Relaxed structures from a DFT study of interstitial Cr at the intrinsic stacking fault on (111) in Ge (Fd-3m)

They can include metastable forms, forms that only their symmetry keeps from distorting, and reference structures, such as a clean host or a free molecule. Many lattices were held, and may come from another functional. Learned potentials proposed many of the starting structures, and made any amorphous part.

A periodic cell with the fault and a point defect at one site (1 Cr and 192 Ge atoms, charge +1, net moment 5 μB), relaxed in r2SCAN:
193
Lattice="12.0491 -6.9566 0 0 13.9131 0 0 0 26.2725" pbc="T T T"
Ge 10.041 -3.484 2.428
Ge 4.023 -0.006 2.429
Ge 8.028 0.001 2.425
Ge 2.011 3.475 2.425
Ge 6.032 3.472 2.429
Ge 10.045 3.475 2.432
Ge 0.004 6.957 2.429
Ge 4.02 6.957 2.429
Ge 8.045 6.958 2.425
Ge 2.012 10.422 2.425
Ge 6.028 10.431 2.432
Ge 0 13.908 2.429
Ge 10.04 -1.16 3.227
Ge 0.005 2.317 3.239
Ge 4.018 2.316 3.238
Ge 2.012 5.792 3.239
Ge 6.034 5.797 3.228
Ge 2.012 12.745 3.228
Ge 8.035 -4.64 3.253
Ge 6.028 -1.164 3.252
Ge 8.038 2.316 3.252
Ge 10.045 5.792 3.253
Ge 0.003 9.273 3.253
Ge 4.022 9.273 3.253
Ge 12.029 -4.655 5.697
Ge 8.04 -4.637 5.711
Ge 6.021 -1.162 5.711
Ge 9.964 -1.118 5.682
Ge 4.043 2.301 5.696
Ge 8.032 2.319 5.711
Ge 2.011 5.82 5.697
Ge 6.107 5.839 5.682
Ge 10.05 5.794 5.711
Ge 0.002 9.265 5.711
Ge 4.022 9.266 5.711
Ge 2.011 12.659 5.683
Ge 8.015 -2.329 6.548
Ge 11.956 -2.267 6.5
Ge 2.012 1.046 6.501
Ge 6.04 1.149 6.549
Ge 10.04 1.177 6.548
Ge 8.057 4.628 6.548
Ge 12.037 4.619 6.548
Ge 4.116 4.689 6.499
Ge 2.013 8.125 6.549
Ge 6.034 8.133 6.548
Ge 10.034 8.106 6.549
Ge 4.035 11.576 6.548
Cr 2.013 3.48 7.363
Ge 8.032 -2.321 9.004
Ge 12.026 -2.309 9.019
Ge 2.011 1.125 9.018
Ge 6.033 1.151 9.002
Ge 10.04 1.157 9.004
Ge 4.044 4.647 9.018
Ge 8.04 4.635 9.004
Ge 2.012 8.118 9.003
Ge 6.032 8.113 9.004
Ge 10.038 8.108 9.002
Ge 0.003 11.584 9.004
Ge 4.02 11.585 9.004
Ge 10.031 -3.492 9.831
Ge 4.035 -0.011 9.831
Ge 8.039 -0.005 9.83
Ge 6.041 3.464 9.831
Ge 10.045 3.474 9.829
Ge 12.038 6.945 9.831
Ge 0.005 6.969 9.831
Ge 4.019 6.967 9.831
Ge 8.034 6.951 9.831
Ge 2.013 10.433 9.831
Ge 6.029 10.43 9.83
Ge 2.011 3.473 9.943
Ge 6.03 -3.482 12.305
Ge 10.041 -3.486 12.306
Ge 4.029 -0.007 12.306
Ge 8.04 -0.004 12.305
Ge 6.037 3.471 12.306
Ge 10.047 3.475 12.304
Ge 0.006 6.961 12.306
Ge 4.022 6.96 12.306
Ge 8.037 6.952 12.305
Ge 2.014 10.433 12.306
Ge -0.001 13.906 12.307
Ge 2.014 3.475 12.402
Ge 8.035 -2.322 13.131
Ge 12.033 -2.31 13.142
Ge 2.013 1.131 13.142
Ge 6.032 1.154 13.134
Ge 10.044 1.157 13.131
Ge 4.043 4.646 13.142
Ge 8.041 4.634 13.131
Ge 2.013 8.115 13.134
Ge 6.031 8.113 13.131
Ge 10.043 8.111 13.135
Ge 0.004 11.588 13.131
Ge 4.022 11.588 13.132
Ge 10.047 -5.8 15.609
Ge 4.023 -2.323 15.607
Ge 8.038 -2.321 15.606
Ge 2.015 1.151 15.616
Ge 6.032 1.156 15.609
Ge 10.046 1.158 15.607
Ge 0.002 4.638 15.616
Ge 4.028 4.638 15.617
Ge 8.041 4.636 15.606
Ge 2.015 8.114 15.609
Ge 6.032 8.114 15.607
Ge 0.007 11.591 15.607
Ge 6.032 -3.481 16.426
Ge 10.045 -3.481 16.429
Ge 4.026 -0.005 16.429
Ge 8.041 -0.003 16.427
Ge 2.015 3.476 16.424
Ge 6.036 3.475 16.429
Ge 10.049 3.476 16.426
Ge 0.006 6.958 16.429
Ge 4.025 6.958 16.429
Ge 8.04 6.954 16.427
Ge 2.016 10.433 16.427
Ge 0.005 13.908 16.43
Ge 6.03 -3.481 18.882
Ge 10.045 -3.481 18.884
Ge 0.005 -0.003 18.885
Ge 4.022 -0.003 18.885
Ge 8.038 -0.002 18.883
Ge 2.014 3.476 18.881
Ge 6.031 3.476 18.884
Ge 10.046 3.476 18.882
Ge 0.005 6.955 18.884
Ge 4.022 6.955 18.885
Ge 8.038 6.954 18.883
Ge 2.014 10.433 18.883
Ge 8.038 -4.64 19.698
Ge 2.014 -1.162 19.698
Ge 6.031 -1.162 19.698
Ge 10.047 -1.161 19.698
Ge 0.006 2.317 19.696
Ge 4.022 2.317 19.696
Ge 8.04 2.316 19.698
Ge 2.014 5.795 19.696
Ge 6.031 5.795 19.698
Ge 10.046 5.794 19.698
Ge 0.006 9.275 19.698
Ge 4.023 9.274 19.698
Ge 8.037 -4.64 22.156
Ge 2.013 -1.162 22.156
Ge 6.029 -1.162 22.156
Ge 10.045 -1.161 22.156
Ge 0.006 2.317 22.154
Ge 4.021 2.317 22.154
Ge 8.038 2.317 22.156
Ge 2.013 5.794 22.154
Ge 6.03 5.795 22.156
Ge 10.046 5.795 22.156
Ge 0.005 9.274 22.155
Ge 4.022 9.274 22.156
Ge 10.047 -5.799 22.968
Ge 4.022 -2.321 22.972
Ge 8.038 -2.321 22.971
Ge 2.014 1.157 22.97
Ge 6.029 1.158 22.968
Ge 10.046 1.158 22.971
Ge 0.005 4.636 22.97
Ge 4.022 4.636 22.97
Ge 8.039 4.636 22.971
Ge 2.014 8.113 22.969
Ge 6.03 8.114 22.971
Ge 0.005 11.592 22.971
Ge 10.047 -5.799 25.425
Ge 4.02 -2.323 25.429
Ge 8.035 -2.321 25.429
Ge 2.012 1.156 25.428
Ge 6.027 1.158 25.425
Ge 10.044 1.158 25.429
Ge 0.003 4.636 25.428
Ge 4.021 4.636 25.428
Ge 8.038 4.636 25.429
Ge 2.012 8.111 25.426
Ge 6.029 8.114 25.429
Ge 0.004 11.591 25.429
Ge 6.029 -3.481 26.247
Ge 10.045 -3.48 26.242
Ge 0.004 -0.003 26.243
Ge 4.021 -0.003 26.243
Ge 8.034 0 26.24
Ge 2.013 3.476 26.24
Ge 6.03 3.476 26.243
Ge 10.045 3.476 26.246
Ge 0.004 6.955 26.243
Ge 4.021 6.955 26.243
Ge 8.04 6.956 26.241
Ge 2.012 10.429 26.241
